Relaxed structures from a DFT study of SiBrN(CH3)2 adsorbed on Si-terminated Mo3Si(110)

They can include metastable forms and reference structures, such as a clean host or a free molecule. Learned potentials proposed many of the starting structures, and made any amorphous part.

A slab (BrC2H6Mo48NSi25), relaxed in rev-vdW-DF2 with the first 32 atoms held:
83
Lattice="11.9807 0 0 -3.9936 11.2955 0 0 0 22.5" pbc="T T F"
Si 5.99 0 6
Si 9.984 1.412 6
Si 1.997 2.824 6
Si 5.99 4.236 6
Si -1.997 5.648 6
Si 1.997 7.06 6
Si 5.99 8.472 6
Si -1.997 9.884 6
Mo 0.499 0.706 6.865
Mo 3.494 0.706 6.865
Mo -0.499 3.53 6.865
Mo 8.486 3.53 6.865
Mo 4.493 6.354 6.865
Mo 7.488 6.354 6.865
Mo 0.499 9.178 6.865
Mo 3.494 9.178 6.865
Mo 7.987 0.706 7.729
Mo 5.99 2.118 7.729
Mo 3.994 3.53 7.729
Mo 1.997 4.942 7.729
Mo 0 6.354 7.729
Mo -1.997 7.766 7.729
Mo 7.987 9.178 7.729
Mo 5.99 10.589 7.729
Mo 1.498 2.118 8.594
Mo 10.483 2.118 8.594
Mo 6.489 4.942 8.594
Mo 9.485 4.942 8.594
Mo 2.496 7.766 8.594
Mo 5.491 7.766 8.594
Mo -1.498 10.589 8.594
Mo 1.498 10.589 8.594
Si 0.007 0.011 9.428
Si 3.984 1.403 9.438
Si 7.994 2.84 9.442
Si -0.001 4.229 9.437
Si 3.999 5.66 9.428
Si 7.979 7.044 9.439
Si 0.013 8.484 9.437
Si 3.986 9.875 9.433
Mo 9.42 0.624 10.321
Mo 6.547 0.792 10.317
Mo 5.425 3.453 10.32
Mo 2.545 3.61 10.315
Mo 1.451 6.266 10.337
Mo -1.427 6.423 10.314
Mo -2.559 9.09 10.315
Mo 6.549 9.265 10.316
Mo 1.989 0.696 11.149
Mo -0.009 2.114 11.145
Mo 9.982 3.53 11.175
Mo 7.991 4.944 11.165
Mo 5.995 6.354 11.165
Mo 3.999 7.773 11.153
Mo 2.002 9.197 11.158
Mo -0.004 10.594 11.158
Mo 4.439 2.051 12.103
Mo 7.523 2.186 12.116
Mo 3.578 5.073 12.126
Mo 8.445 7.692 12.108
Mo -0.462 7.846 12.07
Mo 4.452 10.533 12.111
Mo 7.531 10.657 12.107
Mo 0.461 4.847 12.178
Si 6.035 0.076 12.692
Si 9.94 1.353 12.692
Si 2.034 2.837 12.674
Si 5.944 4.176 12.711
Si -1.936 5.714 12.703
Si 1.992 7.133 12.73
Si 6.047 8.543 12.684
Si -2.047 9.82 12.682
Si 2.075 5.059 14.141
N 2.058 6.932 14.649
H 4.174 6.972 14.754
H -0.037 7.087 14.927
H 3.367 8.503 15.229
C 3.312 7.403 15.283
C 0.889 7.457 15.39
H 0.897 8.559 15.369
Br 2.127 4.067 16.194
H 3.332 7.082 16.335
H 0.929 7.11 16.434

A slab (BrC2H6Mo48NSi25), relaxed in rev-vdW-DF2 with the first 32 atoms held:
83
Lattice="11.9807 0 0 -3.9936 11.2955 0 0 0 22.5" pbc="T T F"
Si 5.99 0 6
Si 9.984 1.412 6
Si 1.997 2.824 6
Si 5.99 4.236 6
Si -1.997 5.648 6
Si 1.997 7.06 6
Si 5.99 8.472 6
Si -1.997 9.884 6
Mo 0.499 0.706 6.865
Mo 3.494 0.706 6.865
Mo -0.499 3.53 6.865
Mo 8.486 3.53 6.865
Mo 4.493 6.354 6.865
Mo 7.488 6.354 6.865
Mo 0.499 9.178 6.865
Mo 3.494 9.178 6.865
Mo 7.987 0.706 7.729
Mo 5.99 2.118 7.729
Mo 3.994 3.53 7.729
Mo 1.997 4.942 7.729
Mo 0 6.354 7.729
Mo -1.997 7.766 7.729
Mo 7.987 9.178 7.729
Mo 5.99 10.589 7.729
Mo 1.498 2.118 8.594
Mo 10.483 2.118 8.594
Mo 6.489 4.942 8.594
Mo 9.485 4.942 8.594
Mo 2.496 7.766 8.594
Mo 5.491 7.766 8.594
Mo -1.498 10.589 8.594
Mo 1.498 10.589 8.594
Si 0.008 0.004 9.442
Si 3.985 1.407 9.428
Si 8.004 2.836 9.442
Si -0.013 4.226 9.44
Si 4 5.657 9.426
Si 7.982 7.063 9.431
Si -0.002 8.487 9.437
Si 3.994 9.872 9.437
Mo 9.455 0.607 10.325
Mo 6.554 0.795 10.312
Mo 5.433 3.445 10.316
Mo 2.553 3.615 10.318
Mo 1.43 6.268 10.317
Mo -1.462 6.446 10.317
Mo 6.567 9.264 10.327
Mo -2.576 9.111 10.357
Mo 1.997 0.72 11.15
Mo 5.989 6.346 11.148
Mo 3.984 7.752 11.14
Mo 0.031 10.613 11.132
Mo 0.002 2.118 11.171
Mo 9.988 3.536 11.16
Mo 7.989 4.944 11.167
Mo 2.003 9.177 11.151
Mo 4.45 2.057 12.104
Mo 7.531 2.177 12.109
Mo 0.446 4.882 12.115
Mo 3.543 5.009 12.099
Mo -0.422 7.826 12.069
Mo 4.438 10.502 12.089
Mo 8.354 7.648 12.209
Mo 7.557 10.704 12.25
Si 6.044 0.066 12.685
Si 9.92 1.36 12.689
Si 2.044 2.896 12.688
Si 5.946 4.171 12.686
Si -1.951 5.719 12.706
Si 1.958 6.992 12.688
Si 5.99 8.518 12.653
Si -1.903 9.88 12.677
Si 8.664 8.927 14.298
H 1.39 0.475 14.628
N 7.694 10.456 14.605
H 5.9 9.403 15.083
C 0.469 0.291 15.195
H -0.151 1.201 15.158
C 6.485 10.263 15.439
H 5.846 11.158 15.385
H 0.728 0.07 16.244
Br -2.432 8.376 16.327
H 6.781 10.084 16.487

A slab (BrC2H6Mo48NSi25), relaxed in rev-vdW-DF2 with the first 32 atoms held:
83
Lattice="11.9807 0 0 -3.9936 11.2955 0 0 0 22.5" pbc="T T F"
Si 5.99 0 6
Si 9.984 1.412 6
Si 1.997 2.824 6
Si 5.99 4.236 6
Si -1.997 5.648 6
Si 1.997 7.06 6
Si 5.99 8.472 6
Si -1.997 9.884 6
Mo 0.499 0.706 6.865
Mo 3.494 0.706 6.865
Mo -0.499 3.53 6.865
Mo 8.486 3.53 6.865
Mo 4.493 6.354 6.865
Mo 7.488 6.354 6.865
Mo 0.499 9.178 6.865
Mo 3.494 9.178 6.865
Mo 7.987 0.706 7.729
Mo 5.99 2.118 7.729
Mo 3.994 3.53 7.729
Mo 1.997 4.942 7.729
Mo 0 6.354 7.729
Mo -1.997 7.766 7.729
Mo 7.987 9.178 7.729
Mo 5.99 10.589 7.729
Mo 1.498 2.118 8.594
Mo 10.483 2.118 8.594
Mo 6.489 4.942 8.594
Mo 9.485 4.942 8.594
Mo 2.496 7.766 8.594
Mo 5.491 7.766 8.594
Mo -1.498 10.589 8.594
Mo 1.498 10.589 8.594
Si 0 0.012 9.437
Si 3.995 1.397 9.437
Si 7.992 2.821 9.431
Si -0.006 4.227 9.426
Si 4.007 5.658 9.44
Si 7.97 7.048 9.442
Si 0.008 8.477 9.429
Si 3.985 9.88 9.442
Mo 9.407 0.62 10.326
Mo 5.456 3.437 10.317
Mo 2.564 3.616 10.317
Mo 1.441 6.269 10.318
Mo -1.439 6.439 10.316
Mo -2.56 9.089 10.312
Mo 6.519 9.276 10.325
Mo 6.57 0.772 10.358
Mo 0.01 2.132 11.14
Mo 9.986 3.539 11.147
Mo -0.03 10.566 11.132
Mo 1.991 0.707 11.151
Mo 7.985 4.94 11.167
Mo 5.987 6.348 11.161
Mo 3.992 7.766 11.171
Mo 1.997 9.164 11.15
Mo 4.416 2.057 12.069
Mo 0.451 4.874 12.099
Mo 3.547 5.001 12.115
Mo 8.444 7.707 12.109
Mo -0.456 7.826 12.104
Mo 7.543 10.677 12.089
Mo 7.62 2.237 12.21
Mo 4.424 10.477 12.252
Si 5.898 0.002 12.678
Si 9.984 1.367 12.651
Si 2.036 2.892 12.688
Si 5.944 4.165 12.707
Si -1.952 5.713 12.686
Si 1.95 6.987 12.688
Si 6.055 8.524 12.689
Si -2.05 9.818 12.685
Si 7.309 0.958 14.299
H 2.628 9.403 14.636
N 4.297 10.733 14.607
H 10.072 0.515 15.086
H 4.178 8.694 15.17
C 3.547 9.597 15.203
H 6.159 10.054 15.377
C 5.507 10.939 15.438
Br 6.424 1.505 16.328
H 3.287 9.82 16.251
H 5.211 11.108 16.488

A slab (BrC2H6Mo48NSi25), relaxed in rev-vdW-DF2 with the first 32 atoms held:
83
Lattice="11.9807 0 0 -3.9936 11.2955 0 0 0 22.5" pbc="T T F"
Si 5.99 0 6
Si 9.984 1.412 6
Si 1.997 2.824 6
Si 5.99 4.236 6
Si -1.997 5.648 6
Si 1.997 7.06 6
Si 5.99 8.472 6
Si -1.997 9.884 6
Mo 0.499 0.706 6.865
Mo 3.494 0.706 6.865
Mo -0.499 3.53 6.865
Mo 8.486 3.53 6.865
Mo 4.493 6.354 6.865
Mo 7.488 6.354 6.865
Mo 0.499 9.178 6.865
Mo 3.494 9.178 6.865
Mo 7.987 0.706 7.729
Mo 5.99 2.118 7.729
Mo 3.994 3.53 7.729
Mo 1.997 4.942 7.729
Mo 0 6.354 7.729
Mo -1.997 7.766 7.729
Mo 7.987 9.178 7.729
Mo 5.99 10.589 7.729
Mo 1.498 2.118 8.594
Mo 10.483 2.118 8.594
Mo 6.489 4.942 8.594
Mo 9.485 4.942 8.594
Mo 2.496 7.766 8.594
Mo 5.491 7.766 8.594
Mo -1.498 10.589 8.594
Mo 1.498 10.589 8.594
Si 0.011 0.013 9.44
Si 3.983 1.404 9.432
Si 7.987 2.821 9.445
Si -0.011 4.217 9.442
Si 4.003 5.668 9.439
Si 7.975 7.054 9.445
Si 0.009 8.48 9.438
Si 3.989 9.87 9.434
Mo 9.43 0.619 10.319
Mo 5.427 3.462 10.313
Mo 2.556 3.617 10.307
Mo 1.427 6.274 10.313
Mo -1.461 6.413 10.273
Mo -2.535 9.091 10.335
Mo 6.553 9.263 10.316
Mo 6.531 0.769 10.371
Mo 2.009 9.172 11.121
Mo -0.011 10.593 11.119
Mo 1.992 0.708 11.153
Mo -0.006 2.117 11.166
Mo 9.972 3.521 11.166
Mo 7.984 4.934 11.167
Mo 5.999 6.359 11.167
Mo 4.004 7.767 11.163
Mo 4.449 2.083 12.081
Mo 7.541 2.2 12.101
Mo 0.445 4.889 12.094
Mo 3.541 5.008 12.111
Mo 8.475 7.738 12.106
Mo -0.388 7.886 12.088
Mo 4.448 10.534 12.101
Mo 7.552 10.648 12.111
Si 9.943 1.338 12.699
Si 2.034 2.909 12.669
Si 5.943 4.179 12.699
Si -1.94 5.739 12.667
Si 1.96 6.99 12.688
Si 6.048 8.544 12.69
Si 5.991 0.046 12.792
Si -2.002 9.881 12.812
Si 0.521 9.539 13.717
H 3.296 0.96 14.389
N -1.1 10.184 14.555
C 2.881 0.253 15.12
H -1.564 8.208 15.191
H 1.847 0.556 15.352
Br 1.794 9.14 15.637
C -1.629 9.236 15.573
H -2.685 9.478 15.774
H 3.49 0.278 16.037
H -1.042 9.32 16.498

A slab (BrC2H6Mo48NSi25), relaxed in rev-vdW-DF2 with the first 32 atoms held:
83
Lattice="11.9807 0 0 -3.9936 11.2955 0 0 0 22.5" pbc="T T F"
Si 5.99 0 6
Si 9.984 1.412 6
Si 1.997 2.824 6
Si 5.99 4.236 6
Si -1.997 5.648 6
Si 1.997 7.06 6
Si 5.99 8.472 6
Si -1.997 9.884 6
Mo 0.499 0.706 6.865
Mo 3.494 0.706 6.865
Mo -0.499 3.53 6.865
Mo 8.486 3.53 6.865
Mo 4.493 6.354 6.865
Mo 7.488 6.354 6.865
Mo 0.499 9.178 6.865
Mo 3.494 9.178 6.865
Mo 7.987 0.706 7.729
Mo 5.99 2.118 7.729
Mo 3.994 3.53 7.729
Mo 1.997 4.942 7.729
Mo 0 6.354 7.729
Mo -1.997 7.766 7.729
Mo 7.987 9.178 7.729
Mo 5.99 10.589 7.729
Mo 1.498 2.118 8.594
Mo 10.483 2.118 8.594
Mo 6.489 4.942 8.594
Mo 9.485 4.942 8.594
Mo 2.496 7.766 8.594
Mo 5.491 7.766 8.594
Mo -1.498 10.589 8.594
Mo 1.498 10.589 8.594
Si 0.011 0.003 9.437
Si 3.987 1.403 9.426
Si 7.989 2.833 9.429
Si -0.015 4.232 9.437
Si 3.999 5.664 9.441
Si 7.986 7.051 9.442
Si -0.004 8.475 9.431
Si 3.988 9.864 9.442
Mo 9.422 0.616 10.312
Mo 6.55 0.79 10.316
Mo 5.43 3.448 10.318
Mo 2.555 3.623 10.317
Mo 1.422 6.29 10.317
Mo -2.551 9.075 10.327
Mo 6.573 9.239 10.325
Mo -1.461 6.452 10.358
Mo 2.007 0.72 11.14
Mo 9.972 3.494 11.132
Mo 0.007 10.594 11.147
Mo 0.003 2.113 11.151
Mo 7.975 4.937 11.15
Mo 5.991 6.352 11.171
Mo 3.989 7.76 11.161
Mo 1.996 9.175 11.167
Mo 4.445 2.05 12.099
Mo 7.531 2.179 12.104
Mo 0.468 4.849 12.069
Mo 3.533 5.012 12.115
Mo 4.451 10.53 12.109
Mo 7.552 10.671 12.089
Mo -0.431 7.929 12.21
Mo 8.403 7.662 12.252
Si 6.037 0.064 12.686
Si 9.94 1.34 12.684
Si 2.048 2.883 12.688
Si 5.938 4.167 12.688
Si -1.963 5.561 12.677
Si 1.946 6.992 12.706
Si 6.019 8.55 12.69
Si -2.04 9.868 12.652
Si -1.533 7.21 14.3
H 8.007 5.597 14.638
N 8.685 7.621 14.607
H -2.896 9.663 15.084
C 7.871 6.529 15.201
H 6.807 6.812 15.162
C 8.467 8.827 15.44
H 7.411 9.134 15.384
H 8.164 6.364 16.251
Br -0.721 6.554 16.327
H 8.732 8.608 16.488
